Relaxed structures from a DFT study of interstitial O in a stack of amorphous HfO2 between Ru(0001) electrodes

They can include metastable forms and reference structures, such as a clean host or a free molecule. Learned potentials proposed many of the starting structures, and made any amorphous part.

A periodic cell (Hf43O87Ru75), relaxed in r2SCAN:
205
Lattice="9.7515 0 0 0.3751 9.7442 0 0.8912 0.2495 27.3937" pbc="T T T"
Ru 9.465 0.304 0.012
Ru 2.313 0.943 0.029
Ru 7.567 2.263 0.018
Ru 8.309 4.783 0.039
Ru 9.076 7.373 0
Ru 0.406 2.809 0.097
Ru 3.833 0.472 2.017
Ru 6.446 1.13 2.013
Ru 4.577 3.082 2.01
Ru 2.704 5.055 1.968
Ru 5.316 5.704 1.984
Ru 7.939 6.323 2.023
Ru 0.824 6.96 2.008
Ru 3.467 7.621 1.984
Ru 6.088 8.275 1.974
Ru 8.694 8.915 2.032
Ru 1.581 9.578 2.04
Ru 9.075 1.764 2.106
Ru 1.948 2.423 2.119
Ru 7.209 3.71 2.105
Ru 9.838 4.388 2.092
Ru 3.079 3.558 4.147
Ru 5.695 4.197 4.147
Ru 7.205 9.349 4.149
Ru 9.448 0.241 4.197
Ru 2.343 0.892 4.179
Ru 4.959 1.551 4.158
Ru 7.573 2.187 4.19
Ru 0.45 2.859 4.198
Ru 8.34 4.826 4.186
Ru 1.233 5.479 4.176
Ru 3.831 6.114 4.166
Ru 6.446 6.772 4.173
Ru 9.088 7.414 4.183
Ru 1.957 8.053 4.155
Ru 4.593 8.704 4.162
Ru 3.817 0.457 6.278
Ru 6.456 1.129 6.332
Ru 9.08 1.763 6.329
Ru 1.959 2.416 6.285
Ru 4.589 3.088 6.275
Ru 7.183 3.718 6.279
Ru 9.832 4.383 6.314
Ru 2.71 5.038 6.317
Ru 5.336 5.683 6.341
Ru 7.964 6.303 6.318
Ru 0.824 6.973 6.344
Ru 3.463 7.623 6.341
Ru 6.063 8.277 6.345
Ru 1.566 9.572 6.334
Ru 8.696 8.918 6.354
Ru 7.516 2.246 8.35
Ru 0.541 2.856 8.334
Ru 3.121 3.528 8.284
Ru 5.689 4.131 8.348
Ru 2.226 0.953 8.421
Ru 5.035 1.692 8.353
Ru 8.343 4.722 8.351
Ru 1.214 5.457 8.441
Ru 6.508 6.792 8.419
Ru 9.064 7.367 8.387
Ru 1.93 8.055 8.36
Ru 4.594 8.581 8.416
Ru 7.159 9.416 8.4
Ru 9.448 0.197 8.474
Ru 3.837 6.102 8.483
O 3.85 0.485 9.524
O 1.618 2.173 10.133
O 8.751 3.52 10.265
O 7.648 7.08 10.329
O 6.497 0.211 10.508
O 1.267 5.29 10.621
O 9.232 0.197 10.816
O 3.72 5.887 10.797
Hf 8.912 5.5 10.98
Hf 2.141 7.27 10.957
Hf 5.686 6.287 11.123
Hf 2.78 3.784 11.161
Hf 9.677 2.082 11.287
Hf 4.592 0.254 11.404
O 6.999 4.904 11.642
Hf 8.15 8.728 11.553
O 4.119 2.219 11.693
O 9.927 7.358 11.664
O 3.102 8.991 11.722
O 5.87 8.141 11.91
O 1.232 3.225 12.319
O 3.482 4.282 12.976
O 9.201 4.922 12.962
O 5.363 6.049 13.21
O 2.246 7.015 13.158
O 7.998 7.096 13.175
O 9.147 1.811 13.338
O 7.62 9.527 13.393
O 4.493 0.338 13.48
Hf 7.227 4.798 13.741
Hf 4.354 2.528 13.814
O 6.234 3.11 13.752
Hf 10.028 6.667 13.776
Hf 2.816 9.285 13.809
O 2.235 1.56 13.922
Hf 6.22 7.934 13.978
Hf 3.574 5.876 14.341
Hf 0.825 2.973 14.361
O 10.445 8.787 14.393
O 1.473 5.028 14.612
O 4.256 7.927 14.634
Hf 8.397 0.626 14.834
O 6.77 6.188 15.211
O 8.625 3.934 15.272
O 4.23 4.248 15.333
O 4.355 1.658 15.752
O 9.556 6.642 15.815
O 6.45 8.692 15.904
O 2.684 9.479 15.891
O 9.873 1.588 15.985
O 7.289 1.568 16.216
O 2.582 6.782 16.194
O 1.922 3.155 16.287
O 8.859 8.962 16.492
Hf 4.662 9.504 16.473
Hf 1.119 8.361 16.554
Hf 1.316 5.146 16.693
Hf 7.62 7.098 16.777
Hf 4.015 3.202 17.02
Hf 7.952 3.392 17.064
O 5.939 3.599 17.718
O 5.328 6.535 17.677
Hf 0.99 1.958 17.848
O 3.057 4.822 17.87
O 7.855 5.384 17.864
Hf 7.455 0.303 17.96
O 5.497 0.693 17.993
O 9.918 3.957 17.96
O 0.984 6.705 18.096
O 3.887 8.809 18.161
O 1.072 9.641 18.187
O 3.005 1.835 18.294
Hf 3.357 6.842 18.371
O 8.508 1.981 18.492
O 7.49 8.13 18.531
Hf 6.024 5.229 18.996
Hf 4.332 0.794 19.662
Hf 9.603 5.529 19.733
O 4.314 6.066 20.048
O 2.441 7.587 20.044
O 8.634 9.77 20.075
O 7.356 6.163 20.235
Hf 1.032 9.025 20.216
O 1.556 4.836 20.323
O 10.414 1.598 20.406
O 8.459 3.959 20.374
O 5.548 8.77 20.417
O 9.521 7.453 20.479
O 6.16 1.461 20.631
O 5.631 4.086 20.653
Hf 7.472 8.129 20.71
Hf 8.343 2.011 20.817
O 3.205 9.743 20.793
O 3.616 2.48 20.883
Hf 3.24 4.567 21.295
Hf 4.027 7.788 21.386
Hf 7.037 5.036 21.976
Hf 2.019 1.46 22.065
Hf 5.335 2.433 22.228
O 5.909 6.864 22.178
O 1.244 9.303 22.224
O 2.966 6.247 22.424
O 7.32 3.04 22.462
O 8.9 5.668 22.465
O 2.032 3.457 22.701
O 8.882 1.29 22.75
O 7.716 8.602 22.752
O 4.782 4.259 22.924
O 3.985 1.161 22.993
O 4.087 8.345 23.367
Hf 9.447 9.116 23.576
O 6.967 5.347 24.089
O 10.388 7.4 24.058
Hf 6.196 7.475 24.122
O 1.725 1.289 24.152
Hf 2.658 6.904 24.299
Hf 8 2.232 24.372
O 5.994 2.361 24.43
Hf 9.14 5.793 24.41
O 9.369 3.685 24.464
Hf 3.546 0.242 24.74
Hf 1.652 3.259 24.714
Hf 5.346 4.299 24.939
O 4.61 6.305 25.035
O 1.603 5.338 25.063
O 8.485 0.427 25.191
O 7.956 7.377 25.175
O 5.694 9.101 25.244
O 3.567 3.494 25.29
O 2.607 8.601 25.377
Ru 5.865 1.856 27.336
Ru 2.012 5.655 27.3
Ru 4.709 6.342 27.264
Ru 7.429 7.009 27.269
Ru 5.502 8.999 27.315
Ru 8.154 9.672 27.304
Ru 3.884 3.714 27.365
Ru 6.65 4.4 27.387
Ru 2.823 8.357 27.378

A periodic cell (Hf43O87Ru75), relaxed in r2SCAN:
205
Lattice="9.7515 0 0 0.3751 9.7442 0 0.8912 0.2495 27.3937" pbc="T T T"
Ru 9.392 0.213 0.009
Ru 2.254 0.859 0.042
Ru 7.498 2.17 0.029
Ru 5.689 4.057 0.004
Ru 8.242 4.69 0.032
Ru 9.003 7.281 0
Ru 0.337 2.72 0.09
Ru 3.76 0.374 2.032
Ru 6.374 1.03 2.022
Ru 4.501 2.985 2.019
Ru 2.635 4.955 1.971
Ru 5.243 5.602 1.997
Ru 7.87 6.224 2.023
Ru 0.756 6.87 2.007
Ru 3.388 7.529 1.991
Ru 6.014 8.18 1.988
Ru 8.62 8.82 2.039
Ru 1.505 9.476 2.045
Ru 9 1.671 2.108
Ru 1.877 2.333 2.116
Ru 7.138 3.613 2.107
Ru 9.763 4.291 2.089
Ru 9.367 0.146 4.189
Ru 2.27 0.79 4.176
Ru 4.88 1.452 4.169
Ru 7.493 2.092 4.197
Ru 0.37 2.768 4.189
Ru 3.007 3.449 4.174
Ru 5.614 4.086 4.157
Ru 8.263 4.717 4.19
Ru 1.156 5.373 4.171
Ru 3.75 6.008 4.167
Ru 6.371 6.666 4.17
Ru 9.008 7.314 4.184
Ru 1.883 7.951 4.177
Ru 4.511 8.605 4.175
Ru 7.119 9.248 4.174
Ru 3.735 0.362 6.342
Ru 6.367 1.008 6.328
Ru 8.993 1.662 6.325
Ru 1.873 2.297 6.253
Ru 4.502 2.981 6.324
Ru 7.1 3.614 6.307
Ru 9.752 4.287 6.323
Ru 5.259 5.57 6.346
Ru 7.879 6.193 6.309
Ru 0.747 6.865 6.323
Ru 3.362 7.503 6.324
Ru 5.996 8.163 6.33
Ru 8.616 8.819 6.349
Ru 1.488 9.465 6.319
Ru 2.63 4.915 6.355
Ru 7.422 2.115 8.348
Ru 0.442 2.756 8.294
Ru 1.831 7.972 8.334
Ru 2.234 0.802 8.392
Ru 4.921 1.517 8.37
Ru 2.996 3.331 8.351
Ru 5.623 4.043 8.362
Ru 8.273 4.579 8.402
Ru 1.147 5.401 8.438
Ru 3.757 5.949 8.448
Ru 6.446 6.635 8.384
Ru 8.969 7.286 8.381
Ru 4.448 8.531 8.384
Ru 7.068 9.309 8.389
Ru 9.364 0.135 8.459
O 1.728 2.35 9.977
O 7.716 7.204 10.266
O 6.388 0.301 10.387
O 8.791 3.607 10.369
O 4.296 8.187 10.401
O 1.298 5.411 10.587
O 9.138 0.349 10.707
O 3.76 5.815 10.73
Hf 8.967 5.618 10.975
Hf 2.324 7.452 10.966
Hf 5.649 6.518 11.113
Hf 2.863 3.912 11.165
Hf 4.485 0.245 11.301
Hf 9.801 2.159 11.259
O 4.11 2.273 11.579
O 7.027 5.136 11.644
Hf 8.176 8.829 11.555
O 9.973 7.512 11.676
O 2.728 9.396 11.829
O 6.093 8.319 11.978
O 1.317 3.32 12.302
O 3.583 4.357 12.973
O 9.269 5.034 12.951
O 2.366 7.067 13.09
O 5.356 6.249 13.184
O 4.531 0.429 13.339
O 9.264 1.874 13.303
O 8.081 7.212 13.259
O 7.709 9.652 13.407
Hf 4.44 2.593 13.741
O 6.303 3.236 13.69
Hf 7.288 4.932 13.711
Hf 10.112 6.79 13.744
Hf 2.836 9.482 13.857
O 2.336 1.736 13.985
Hf 6.285 8.064 14.012
Hf 0.876 3.108 14.34
Hf 3.643 5.98 14.358
O 10.535 8.865 14.412
O 1.552 5.136 14.601
O 4.305 8.112 14.685
Hf 8.483 0.721 14.829
O 8.68 4.023 15.243
O 6.77 6.273 15.212
O 4.303 4.329 15.314
O 4.444 1.703 15.697
O 9.615 6.713 15.808
O 6.515 8.784 15.949
O 9.912 1.722 15.983
O 2.693 9.621 15.969
O 7.337 1.64 16.193
O 2.651 6.867 16.193
O 1.985 3.245 16.276
O 8.925 9.045 16.473
Hf 4.693 9.568 16.497
Hf 1.17 8.426 16.576
Hf 1.38 5.221 16.688
Hf 7.686 7.155 16.765
Hf 4.077 3.253 16.97
Hf 8.013 3.45 17.037
O 5.997 3.659 17.685
O 5.372 6.6 17.692
Hf 1.049 2.023 17.824
Hf 7.492 0.362 17.935
O 9.972 4.021 17.948
O 3.125 4.882 17.856
O 7.907 5.443 17.859
O 5.539 0.764 17.995
O 1.045 6.768 18.094
O 3.934 8.871 18.194
O 1.102 9.71 18.202
O 3.064 1.891 18.266
Hf 3.407 6.893 18.381
O 8.548 2.036 18.48
O 7.554 8.184 18.517
Hf 6.063 5.272 18.983
Hf 4.359 0.825 19.654
Hf 9.633 5.564 19.721
O 4.346 6.102 20.054
O 2.473 7.623 20.051
O 8.67 9.814 20.071
O 7.377 6.214 20.235
Hf 1.064 9.064 20.214
O 1.584 4.864 20.312
O 10.439 1.639 20.43
O 8.483 4.005 20.362
O 5.581 8.799 20.426
O 9.554 7.486 20.474
O 6.187 1.487 20.63
O 5.654 4.12 20.641
Hf 7.512 8.179 20.703
Hf 8.372 2.054 20.804
O 3.232 9.775 20.791
O 3.64 2.505 20.883
Hf 3.269 4.595 21.285
Hf 4.055 7.818 21.392
Hf 7.051 5.069 21.968
Hf 2.047 1.488 22.064
Hf 5.357 2.45 22.223
O 5.912 6.88 22.195
O 1.272 9.325 22.227
O 7.343 3.074 22.45
O 2.977 6.27 22.418
O 8.912 5.689 22.475
O 8.883 1.307 22.742
O 2.048 3.481 22.704
O 7.752 8.601 22.766
O 4.785 4.271 22.917
O 4.008 1.173 22.997
O 4.099 8.354 23.381
Hf 9.482 9.145 23.574
O 1.735 1.298 24.146
O 6.966 5.352 24.089
O 10.382 7.411 24.075
Hf 6.193 7.473 24.137
Hf 2.655 6.909 24.294
Hf 8.011 2.246 24.355
O 6.008 2.368 24.402
Hf 9.136 5.802 24.417
O 9.371 3.7 24.474
Hf 3.549 0.249 24.738
Hf 1.658 3.267 24.71
Hf 5.342 4.295 24.933
O 4.596 6.292 25.039
O 1.612 5.338 25.065
O 8.523 0.454 25.198
O 7.938 7.356 25.226
O 3.576 3.456 25.28
O 5.688 9.097 25.265
O 2.608 8.6 25.38
Ru 5.783 1.765 27.345
Ru 1.948 5.573 27.293
Ru 4.65 6.269 27.269
Ru 7.354 6.917 27.285
Ru 5.436 8.907 27.328
Ru 8.076 9.57 27.325
Ru 3.822 3.625 27.362
Ru 2.761 8.276 27.377

A periodic cell (Hf43O87Ru75), relaxed in r2SCAN:
205
Lattice="9.7515 0 0 0.3751 9.7442 0 0.8912 0.2495 27.3937" pbc="T T T"
Ru 9.462 0.374 0.023
Ru 2.301 1.01 0.023
Ru 7.575 2.339 0.023
Ru 5.755 4.22 0.003
Ru 9.076 7.445 0.012
Ru 0.405 2.882 0.108
Ru 8.308 4.854 0.055
Ru 3.83 0.54 2.027
Ru 6.444 1.192 2.013
Ru 4.572 3.155 2.01
Ru 2.7 5.127 1.98
Ru 5.318 5.78 1.992
Ru 7.94 6.4 2.034
Ru 0.826 7.04 2.016
Ru 3.465 7.699 1.986
Ru 6.086 8.356 1.982
Ru 8.688 8.992 2.047
Ru 1.583 9.645 2.041
Ru 9.075 1.837 2.107
Ru 1.947 2.496 2.132
Ru 7.206 3.791 2.117
Ru 9.833 4.461 2.108
Ru 3.828 6.201 4.148
Ru 9.44 0.323 4.214
Ru 2.338 0.975 4.186
Ru 4.964 1.626 4.157
Ru 7.575 2.256 4.185
Ru 0.447 2.933 4.207
Ru 3.073 3.634 4.16
Ru 5.69 4.28 4.15
Ru 8.332 4.906 4.195
Ru 1.225 5.559 4.19
Ru 6.443 6.851 4.177
Ru 9.087 7.499 4.196
Ru 1.959 8.137 4.191
Ru 4.587 8.795 4.183
Ru 7.192 9.439 4.195
Ru 4.588 3.16 6.208
Ru 1.943 2.509 6.297
Ru 7.178 3.79 6.281
Ru 9.826 4.458 6.321
Ru 2.698 5.144 6.319
Ru 7.958 6.395 6.317
Ru 3.451 7.719 6.323
Ru 1.555 9.651 6.339
Ru 3.825 0.552 6.356
Ru 6.442 1.216 6.369
Ru 9.077 1.847 6.364
Ru 5.337 5.772 6.35
Ru 0.824 7.066 6.364
Ru 6.053 8.367 6.356
Ru 8.677 9.013 6.381
Ru 3.107 3.631 8.25
Ru 8.299 4.859 8.309
Ru 2.291 0.991 8.405
Ru 4.933 1.731 8.398
Ru 7.589 2.315 8.384
Ru 0.524 2.929 8.378
Ru 5.712 4.278 8.372
Ru 6.514 6.872 8.414
Ru 9.06 7.439 8.393
Ru 1.967 8.169 8.383
Ru 4.527 8.819 8.429
Ru 9.42 0.272 8.487
Ru 1.207 5.537 8.453
Ru 3.823 6.228 8.457
Ru 7.093 9.522 8.452
O 4.499 3.365 9.736
O 1.683 2.071 10.145
O 8.804 3.415 10.265
O 7.661 7.031 10.33
O 6.508 0.221 10.546
O 1.3 5.231 10.612
O 3.743 5.893 10.718
O 9.238 0.141 10.797
Hf 2.145 7.228 10.949
Hf 8.942 5.429 10.968
Hf 2.856 3.698 11.14
Hf 5.715 6.211 11.101
Hf 4.529 0.141 11.228
Hf 9.746 2.005 11.305
Hf 8.151 8.685 11.548
O 7.039 4.836 11.629
O 9.928 7.296 11.655
O 3.049 8.955 11.704
O 4.008 1.989 11.759
O 5.863 8.09 11.849
O 1.284 3.161 12.335
O 3.582 4.194 12.925
O 9.22 4.874 12.95
O 2.274 6.933 13.127
O 5.383 6.006 13.175
O 7.996 7.054 13.184
O 9.194 1.733 13.339
O 4.542 0.175 13.426
O 7.643 9.48 13.384
O 6.261 3.043 13.734
Hf 7.244 4.742 13.732
Hf 4.398 2.391 13.79
Hf 10.046 6.611 13.761
Hf 2.867 9.213 13.803
O 2.28 1.48 13.95
Hf 6.2 7.919 13.932
Hf 3.602 5.789 14.315
Hf 0.866 2.894 14.358
O 10.472 8.712 14.386
O 1.508 4.957 14.593
O 4.262 7.829 14.648
Hf 8.413 0.565 14.829
O 6.76 6.11 15.207
O 8.647 3.869 15.261
O 4.235 4.159 15.31
O 4.384 1.561 15.74
O 9.567 6.572 15.8
O 6.459 8.634 15.882
O 2.705 9.404 15.892
O 9.893 1.512 15.988
O 7.304 1.513 16.208
O 2.585 6.717 16.19
O 1.935 3.09 16.287
Hf 1.131 8.301 16.538
O 8.867 8.897 16.474
Hf 4.675 9.416 16.492
Hf 1.333 5.082 16.674
Hf 7.623 7.041 16.743
Hf 4.026 3.129 16.998
Hf 7.957 3.345 17.052
O 5.941 3.549 17.709
O 5.316 6.491 17.675
Hf 0.992 1.902 17.847
Hf 7.47 0.247 17.945
O 9.922 3.905 17.945
O 3.076 4.755 17.862
O 7.858 5.337 17.864
O 5.508 0.631 17.998
O 0.993 6.642 18.086
O 3.885 8.751 18.182
O 1.064 9.585 18.183
O 3.011 1.773 18.287
Hf 3.343 6.783 18.373
O 8.502 1.94 18.489
O 7.497 8.075 18.512
Hf 6.018 5.184 18.985
Hf 4.333 0.756 19.66
Hf 9.591 5.492 19.695
O 2.433 7.55 20.047
O 4.306 6.025 20.051
O 8.626 9.732 20.068
O 7.348 6.123 20.231
Hf 1.025 8.985 20.214
O 1.546 4.807 20.307
O 10.408 1.559 20.397
O 8.469 3.924 20.379
O 5.547 8.734 20.415
O 9.516 7.408 20.46
O 6.15 1.431 20.638
O 5.634 4.052 20.655
Hf 7.469 8.09 20.694
Hf 8.331 1.98 20.808
O 3.204 9.711 20.799
O 3.603 2.457 20.878
Hf 3.219 4.543 21.287
Hf 4.022 7.757 21.381
Hf 7.032 5.017 21.981
Hf 2.005 1.431 22.059
Hf 5.321 2.418 22.221
O 5.898 6.837 22.18
O 1.226 9.277 22.224
O 2.952 6.224 22.425
O 7.306 3.018 22.464
O 8.885 5.654 22.489
O 8.873 1.275 22.747
O 2.013 3.436 22.695
O 7.706 8.58 22.738
O 4.765 4.241 22.927
O 3.97 1.154 22.997
O 4.074 8.335 23.361
Hf 9.424 9.102 23.578
O 6.95 5.336 24.1
O 10.373 7.397 24.074
Hf 6.181 7.47 24.118
O 1.709 1.277 24.152
Hf 2.643 6.897 24.294
Hf 7.986 2.223 24.364
Hf 9.126 5.787 24.43
O 5.981 2.36 24.45
O 9.357 3.67 24.477
Hf 3.535 0.233 24.74
Hf 1.641 3.251 24.698
Hf 5.328 4.296 24.936
O 4.597 6.31 25.037
O 1.591 5.332 25.064
O 8.452 0.421 25.188
O 7.94 7.382 25.17
O 5.686 9.109 25.235
O 3.546 3.498 25.311
O 2.606 8.592 25.384
Ru 5.868 1.923 27.338
Ru 2.009 5.721 27.316
Ru 4.709 6.397 27.268
Ru 7.429 7.076 27.27
Ru 5.503 9.058 27.31
Ru 8.153 9.737 27.308
Ru 3.881 3.781 27.38
Ru 2.821 8.415 27.386

A periodic cell (Hf43O87Ru75), relaxed in r2SCAN:
205
Lattice="9.7515 0 0 0.3751 9.7442 0 0.8912 0.2495 27.3937" pbc="T T T"
Ru 9.39 0.278 0.019
Ru 2.251 0.916 0.04
Ru 7.497 2.241 0.035
Ru 5.69 4.118 0.015
Ru 8.239 4.752 0.046
Ru 9.002 7.347 0.009
Ru 0.335 2.786 0.103
Ru 3.757 0.439 2.039
Ru 6.374 1.099 2.029
Ru 4.498 3.053 2.027
Ru 2.635 5.025 1.979
Ru 5.24 5.675 2.005
Ru 7.867 6.294 2.034
Ru 0.756 6.94 2.015
Ru 3.389 7.597 1.997
Ru 6.014 8.252 1.993
Ru 8.617 8.892 2.047
Ru 8.997 1.739 2.116
Ru 1.874 2.399 2.121
Ru 7.135 3.684 2.128
Ru 9.759 4.36 2.102
Ru 1.506 9.545 2.055
Ru 9.362 0.222 4.201
Ru 2.262 0.873 4.186
Ru 4.883 1.522 4.176
Ru 7.495 2.158 4.212
Ru 0.367 2.838 4.208
Ru 2.994 3.525 4.173
Ru 5.607 4.164 4.165
Ru 8.264 4.794 4.201
Ru 1.157 5.451 4.172
Ru 3.748 6.088 4.179
Ru 6.367 6.747 4.178
Ru 9.013 7.397 4.189
Ru 1.884 8.025 4.192
Ru 4.508 8.678 4.19
Ru 7.115 9.324 4.189
Ru 6.358 1.089 6.349
Ru 1.861 2.379 6.264
Ru 4.484 3.059 6.296
Ru 7.082 3.688 6.302
Ru 9.771 4.349 6.329
Ru 7.87 6.302 6.283
Ru 0.745 6.944 6.332
Ru 1.484 9.549 6.331
Ru 3.733 0.432 6.352
Ru 9.008 1.752 6.369
Ru 2.625 4.989 6.368
Ru 5.255 5.658 6.353
Ru 3.359 7.588 6.35
Ru 5.977 8.243 6.365
Ru 8.611 8.901 6.368
Ru 8.241 4.681 8.312
Ru 2.231 0.88 8.386
Ru 4.878 1.592 8.357
Ru 7.423 2.211 8.374
Ru 2.991 3.418 8.357
Ru 5.592 4.106 8.352
Ru 1.164 5.484 8.442
Ru 6.441 6.7 8.399
Ru 8.953 7.367 8.396
Ru 1.818 8.055 8.354
Ru 7.073 9.393 8.41
Ru 9.359 0.196 8.47
Ru 10.086 2.873 8.476
Ru 3.76 6.029 8.462
Ru 4.426 8.635 8.476
O 1.838 2.282 9.973
O 8.851 3.672 10.013
O 7.854 7.148 10.266
O 6.616 0.347 10.437
O 1.325 5.436 10.617
O 4.162 8.324 10.604
O 9.192 0.4 10.683
O 3.76 5.845 10.718
Hf 8.978 5.473 10.964
Hf 2.256 7.411 10.952
Hf 2.837 3.937 11.144
Hf 5.665 6.508 11.053
Hf 4.755 0.288 11.165
Hf 8.285 8.801 11.548
Hf 0.858 1.395 11.648
O 4.089 2.217 11.593
O 7.018 5.114 11.638
O 9.991 7.468 11.737
O 6.238 8.274 11.876
O 2.26 9.451 11.907
O 1.272 3.312 12.248
O 3.596 4.332 12.947
O 9.25 4.989 12.954
O 5.343 6.281 13.141
O 2.441 7.139 13.142
O 4.496 0.252 13.244
O 9.398 1.654 13.345
O 8.101 7.178 13.393
O 7.724 9.632 13.383
Hf 4.422 2.545 13.706
O 6.276 3.187 13.654
Hf 7.275 4.891 13.706
O 2.263 1.621 13.813
Hf 10.116 6.744 13.772
Hf 6.286 8.062 13.949
Hf 2.888 9.314 13.892
Hf 0.836 3.074 14.323
Hf 3.685 5.936 14.364
O 10.521 8.768 14.474
O 1.567 5.102 14.566
O 4.361 8.038 14.783
Hf 8.499 0.601 14.862
O 8.682 3.928 15.197
O 6.708 6.165 15.225
O 4.303 4.246 15.278
O 4.406 1.612 15.633
O 9.612 6.619 15.842
O 6.555 8.744 15.911
O 2.692 9.572 15.93
O 9.886 1.687 16.015
O 7.332 1.564 16.196
O 1.987 3.179 16.214
O 2.658 6.8 16.181
O 8.944 8.97 16.511
Hf 4.709 9.483 16.498
Hf 1.183 8.352 16.604
Hf 1.399 5.156 16.666
Hf 7.655 7.079 16.742
Hf 4.085 3.172 16.937
Hf 8.02 3.368 17.014
O 5.995 3.587 17.66
O 5.377 6.543 17.693
Hf 1.046 1.969 17.829
O 3.145 4.8 17.826
Hf 7.489 0.295 17.948
O 9.984 3.964 17.924
O 7.906 5.366 17.85
O 5.527 0.695 17.987
O 1.086 6.7 18.094
O 3.068 1.835 18.244
O 3.893 8.79 18.159
O 1.116 9.662 18.209
Hf 3.405 6.817 18.391
O 8.534 1.988 18.486
O 7.54 8.115 18.505
Hf 6.066 5.196 18.974
Hf 4.36 0.796 19.663
Hf 9.624 5.516 19.694
O 4.347 6.035 20.059
O 2.48 7.581 20.058
O 8.658 9.764 20.066
O 7.38 6.151 20.223
Hf 1.065 9.017 20.222
O 1.583 4.83 20.291
O 10.438 1.594 20.42
O 8.516 3.955 20.376
O 9.551 7.437 20.449
O 5.573 8.754 20.395
O 6.173 1.439 20.635
O 5.691 4.057 20.633
Hf 7.5 8.118 20.695
Hf 8.371 2.009 20.808
O 3.236 9.743 20.795
O 3.634 2.48 20.878
Hf 3.241 4.561 21.297
Hf 4.06 7.779 21.391
Hf 7.052 5.034 21.972
Hf 2.039 1.457 22.069
Hf 5.354 2.429 22.225
O 5.926 6.861 22.177
O 1.265 9.293 22.228
O 2.974 6.243 22.425
O 7.341 3.037 22.454
O 8.903 5.672 22.484
O 8.896 1.287 22.746
O 2.036 3.454 22.701
O 7.743 8.586 22.747
O 4.799 4.258 22.907
O 3.997 1.161 23
O 4.103 8.338 23.371
Hf 9.462 9.12 23.576
O 6.961 5.343 24.091
O 10.381 7.4 24.076
Hf 6.191 7.465 24.13
O 1.73 1.285 24.153
Hf 2.653 6.895 24.299
Hf 8.006 2.227 24.364
O 6 2.36 24.413
Hf 9.134 5.791 24.426
O 9.366 3.682 24.476
Hf 3.547 0.237 24.745
Hf 1.651 3.254 24.719
Hf 5.345 4.289 24.939
O 4.6 6.293 25.039
O 1.594 5.333 25.064
O 8.493 0.428 25.194
O 7.937 7.361 25.21
O 3.563 3.496 25.283
O 5.686 9.09 25.261
O 2.611 8.589 25.378
Ru 1.945 5.628 27.304
Ru 4.647 6.324 27.275
Ru 7.356 6.98 27.292
Ru 5.438 8.964 27.332
Ru 8.082 9.64 27.325
Ru 5.784 1.825 27.353
Ru 3.817 3.684 27.371
Ru 2.76 8.333 27.384
